Relaxed crystal structures

LiZnN (Pnma), relaxed in r2SCAN:
{"group": "Pnma", "cell": {"a": 6.974, "b": 3.435, "c": 4.898}, "sites": [["Li", "4c", 0.3908, 0.25, -0.008], ["Zn", "4c", 0.3582, 0.25, 0.4968], ["N", "4c", 0.126, 0.25, 0.2369]]}

Li5Zn2N3 (R3m), relaxed in r2SCAN:
{"group": "R3m", "cell": {"a": 3.532, "c": 27.542}, "sites": [["Zn", "3a", 0, 0, 0], ["Zn", "3a", 0, 0, 0.1449], ["N", "3a", 0, 0, 0.0667], ["N", "3a", 0, 0, 0.4985], ["N", "3a", 0, 0, 0.9338], ["Li", "3a", 0, 0, 0.2735], ["Li", "3a", 0, 0, 0.424], ["Li", "3a", 0, 0, 0.5742], ["Li", "3a", 0, 0, 0.7273], ["Li", "3a", 0, 0, 0.8613]]}

Li6Zn9N8 (Imm2), relaxed in r2SCAN:
{"group": "Imm2", "cell": {"a": 6.934, "b": 6.859, "c": 9.76}, "sites": [["Li", "2b", 0, 0.5, -0.0063], ["Li", "2a", 0, 0, 0.5], ["Li", "8e", 0.252, 0.2517, 0.2534], ["Zn", "2b", 0, 0.5, 0.4922], ["Zn", "2a", 0, 0, 0.2349], ["Zn", "2a", 0, 0, 0.7641], ["Zn", "2b", 0, 0.5, 0.2367], ["Zn", "2b", 0, 0.5, 0.7537], ["Zn", "8e", 0.2261, 0.2432, 0.0039], ["N", "4c", 0.2571, 0, 0.1287], ["N", "4c", 0.2505, 0, 0.624], ["N", "4d", 0, 0.2501, 0.372], ["N", "4d", 0, 0.2556, 0.8719]]}

Li5Zn2N3 (R-3m), relaxed in r2SCAN:
{"group": "R-3m", "cell": {"a": 3.53, "c": 55.184}, "sites": [["Zn", "3a", 0, 0, 0], ["Zn", "6c", 0, 0, 0.0728], ["Zn", "3b", 0, 0, 0.5], ["N", "6c", 0, 0, 0.0332], ["N", "6c", 0, 0, 0.2509], ["N", "6c", 0, 0, 0.4669], ["Li", "6c", 0, 0, 0.1371], ["Li", "6c", 0, 0, 0.2879], ["Li", "6c", 0, 0, 0.2126], ["Li", "6c", 0, 0, 0.3638], ["Li", "6c", 0, 0, 0.431]]}

Li5Mg2N3 (R3m), relaxed in r2SCAN:
{"group": "R3m", "cell": {"a": 3.582, "c": 28.529}, "sites": [["Mg", "3a", 0, 0, 0], ["Mg", "3a", 0, 0, 0.1449], ["N", "3a", 0, 0, 0.0691], ["N", "3a", 0, 0, 0.4981], ["N", "3a", 0, 0, 0.9317], ["Li", "3a", 0, 0, 0.2668], ["Li", "3a", 0, 0, 0.4235], ["Li", "3a", 0, 0, 0.572], ["Li", "3a", 0, 0, 0.7339], ["Li", "3a", 0, 0, 0.8617]]}

Li4MgN2 (R-3m), relaxed in r2SCAN:
{"group": "R-3m", "cell": {"a": 3.613, "c": 19.986}, "sites": [["Mg", "3a", 0, 0, 0], ["N", "6c", 0, 0, 0.0983], ["Li", "6c", 0, 0, 0.2011], ["Li", "6c", 0, 0, 0.4274]]}

Li6Zn3N4 (P3m1), relaxed in r2SCAN:
{"group": "P3m1", "cell": {"a": 3.503, "c": 12.011}, "sites": [["Zn", "1a", 0, 0, 0], ["Zn", "1a", 0, 0, 0.332], ["Zn", "1b", "1/3", "2/3", 0.5652], ["N", "1a", 0, 0, 0.1538], ["N", "1b", "1/3", "2/3", 0.3804], ["N", "1c", "2/3", "1/3", 0.615], ["N", "1a", 0, 0, 0.8486], ["Li", "1c", "2/3", "1/3", 0.1373], ["Li", "1b", "1/3", "2/3", 0.2078], ["Li", "1c", "2/3", "1/3", 0.4472], ["Li", "1a", 0, 0, 0.6797], ["Li", "1c", "2/3", "1/3", 0.7865], ["Li", "1b", "1/3", "2/3", 0.8617]]}

Li6Zn3N4 (P-3m1), relaxed in r2SCAN:
{"group": "P-3m1", "cell": {"a": 3.497, "c": 12.063}, "sites": [["Zn", "1a", 0, 0, 0], ["Zn", "2c", 0, 0, 0.3342], ["N", "2c", 0, 0, 0.1522], ["N", "2d", "1/3", "2/3", 0.3786], ["Li", "2d", "1/3", "2/3", 0.2086], ["Li", "2d", "1/3", "2/3", 0.5501], ["Li", "2d", "1/3", "2/3", 0.861]]}

Li5Cd2N3 (R-3m), relaxed in r2SCAN:
{"group": "R-3m", "cell": {"a": 3.667, "c": 59.991}, "sites": [["Cd", "3a", 0, 0, 0], ["Cd", "6c", 0, 0, 0.0746], ["Cd", "3b", 0, 0, 0.5], ["N", "6c", 0, 0, 0.0347], ["N", "6c", 0, 0, 0.2471], ["N", "6c", 0, 0, 0.4657], ["Li", "6c", 0, 0, 0.135], ["Li", "6c", 0, 0, 0.287], ["Li", "6c", 0, 0, 0.2124], ["Li", "6c", 0, 0, 0.3654], ["Li", "6c", 0, 0, 0.4332]]}

Li5Zn2N3 (R-3m), relaxed in r2SCANh:
{"group": "R-3m", "cell": {"a": 3.523, "c": 55.111}, "sites": [["Zn", "3a", 0, 0, 0], ["Zn", "6c", 0, 0, 0.0728], ["Zn", "3b", 0, 0, 0.5], ["N", "6c", 0, 0, 0.0332], ["N", "6c", 0, 0, 0.251], ["N", "6c", 0, 0, 0.4669], ["Li", "6c", 0, 0, 0.1368], ["Li", "6c", 0, 0, 0.2879], ["Li", "6c", 0, 0, 0.2126], ["Li", "6c", 0, 0, 0.3641], ["Li", "6c", 0, 0, 0.431]]}

Li5Zn2N3 (R3m), relaxed in r2SCAN:
{"group": "R3m", "cell": {"a": 3.532, "c": 55.094}, "sites": [["Zn", "3a", 0, 0, 0], ["Zn", "3a", 0, 0, 0.0724], ["Zn", "3a", 0, 0, 0.7898], ["Zn", "3a", 0, 0, 0.2175], ["N", "3a", 0, 0, 0.0334], ["N", "3a", 0, 0, 0.7492], ["N", "3a", 0, 0, 0.4669], ["N", "3a", 0, 0, 0.1845], ["N", "3a", 0, 0, 0.2509], ["N", "3a", 0, 0, 0.9669], ["Li", "3a", 0, 0, 0.3635], ["Li", "3a", 0, 0, 0.7119], ["Li", "3a", 0, 0, 0.4307], ["Li", "3a", 0, 0, 0.1481], ["Li", "3a", 0, 0, 0.5046], ["Li", "3a", 0, 0, 0.8542], ["Li", "3a", 0, 0, 0.5799], ["Li", "3a", 0, 0, 0.9296], ["Li", "3a", 0, 0, 0.2872], ["Li", "3a", 0, 0, 0.6369]]}

Li5Zn2N3 (R3m), relaxed in r2SCAN:
{"group": "R3m", "cell": {"a": 3.622, "c": 29.689}, "sites": [["N", "3a", 0, 0, 0], ["N", "3a", 0, 0, 0.1216], ["N", "3a", 0, 0, 0.8785], ["Zn", "3a", 0, 0, 0.0602], ["Zn", "3a", 0, 0, 0.9399], ["Li", "3a", 0, 0, 0.3329], ["Li", "3a", 0, 0, 0.1891], ["Li", "3a", 0, 0, 0.8109], ["Li", "3a", 0, 0, 0.4481], ["Li", "3a", 0, 0, 0.5523]]}

Li13Zn4N7 (R3m), relaxed in r2SCAN:
{"group": "R3m", "cell": {"a": 3.573, "c": 65.625}, "sites": [["Zn", "3a", 0, 0, 0], ["Zn", "3a", 0, 0, 0.0607], ["Zn", "3a", 0, 0, 0.4728], ["Zn", "3a", 0, 0, 0.2364], ["N", "3a", 0, 0, 0.0279], ["N", "3a", 0, 0, 0.7356], ["N", "3a", 0, 0, 0.445], ["N", "3a", 0, 0, 0.5007], ["N", "3a", 0, 0, 0.2086], ["N", "3a", 0, 0, 0.2643], ["N", "3a", 0, 0, 0.9722], ["Li", "3a", 0, 0, 0.1145], ["Li", "3a", 0, 0, 0.7046], ["Li", "3a", 0, 0, 0.7675], ["Li", "3a", 0, 0, 0.359], ["Li", "3a", 0, 0, 0.4148], ["Li", "3a", 0, 0, 0.8307], ["Li", "3a", 0, 0, 0.1777], ["Li", "3a", 0, 0, 0.5313], ["Li", "3a", 0, 0, 0.8783], ["Li", "3a", 0, 0, 0.5943], ["Li", "3a", 0, 0, 0.9413], ["Li", "3a", 0, 0, 0.2949], ["Li", "3a", 0, 0, 0.6419]]}

Li13Zn4N7 (R3m), relaxed in r2SCAN:
{"group": "R3m", "cell": {"a": 3.572, "c": 131.279}, "sites": [["Zn", "3a", 0, 0, 0], ["Zn", "3a", 0, 0, 0.0304], ["Zn", "3a", 0, 0, 0.385], ["Zn", "3a", 0, 0, 0.091], ["Zn", "3a", 0, 0, 0.4728], ["Zn", "3a", 0, 0, 0.8546], ["Zn", "3a", 0, 0, 0.2364], ["Zn", "3a", 0, 0, 0.6182], ["N", "3a", 0, 0, 0.014], ["N", "3a", 0, 0, 0.3678], ["N", "3a", 0, 0, 0.7225], ["N", "3a", 0, 0, 0.0771], ["N", "3a", 0, 0, 0.105], ["N", "3a", 0, 0, 0.4589], ["N", "3a", 0, 0, 0.4868], ["N", "3a", 0, 0, 0.8407], ["N", "3a", 0, 0, 0.8686], ["N", "3a", 0, 0, 0.2225], ["N", "3a", 0, 0, 0.2504], ["N", "3a", 0, 0, 0.6043], ["N", "3a", 0, 0, 0.6322], ["N", "3a", 0, 0, 0.9861], ["Li", "3a", 0, 0, 0.6794], ["Li", "3a", 0, 0, 0.3523], ["Li", "3a", 0, 0, 0.7074], ["Li", "3a", 0, 0, 0.062], ["Li", "3a", 0, 0, 0.7384], ["Li", "3a", 0, 0, 0.4119], ["Li", "3a", 0, 0, 0.4434], ["Li", "3a", 0, 0, 0.1203], ["Li", "3a", 0, 0, 0.77], ["Li", "3a", 0, 0, 0.7937], ["Li", "3a", 0, 0, 0.8252], ["Li", "3a", 0, 0, 0.5021], ["Li", "3a", 0, 0, 0.1518], ["Li", "3a", 0, 0, 0.1755], ["Li", "3a", 0, 0, 0.207], ["Li", "3a", 0, 0, 0.8839], ["Li", "3a", 0, 0, 0.5335], ["Li", "3a", 0, 0, 0.5573], ["Li", "3a", 0, 0, 0.5888], ["Li", "3a", 0, 0, 0.2657], ["Li", "3a", 0, 0, 0.9153], ["Li", "3a", 0, 0, 0.9391], ["Li", "3a", 0, 0, 0.9706], ["Li", "3a", 0, 0, 0.6475], ["Li", "3a", 0, 0, 0.2971], ["Li", "3a", 0, 0, 0.3209]]}

Li13Zn4N7 (R-3m), relaxed in r2SCAN:
{"group": "R-3m", "cell": {"a": 3.572, "c": 131.289}, "sites": [["Zn", "3a", 0, 0, 0], ["Zn", "6c", 0, 0, 0.4122], ["Zn", "6c", 0, 0, 0.3818], ["Zn", "6c", 0, 0, 0.1182], ["Zn", "3b", 0, 0, 0.5], ["N", "6c", 0, 0, 0.3957], ["N", "6c", 0, 0, 0.7496], ["N", "6c", 0, 0, 0.1043], ["N", "6c", 0, 0, 0.0139], ["N", "6c", 0, 0, 0.3679], ["N", "6c", 0, 0, 0.1321], ["N", "6c", 0, 0, 0.4861], ["Li", "6c", 0, 0, 0.4391], ["Li", "6c", 0, 0, 0.7341], ["Li", "6c", 0, 0, 0.7656], ["Li", "6c", 0, 0, 0.0613], ["Li", "6c", 0, 0, 0.0893], ["Li", "6c", 0, 0, 0.3525], ["Li", "6c", 0, 0, 0.0293], ["Li", "6c", 0, 0, 0.679], ["Li", "6c", 0, 0, 0.7028], ["Li", "6c", 0, 0, 0.4707], ["Li", "6c", 0, 0, 0.1475], ["Li", "6c", 0, 0, 0.7972], ["Li", "6c", 0, 0, 0.821]]}
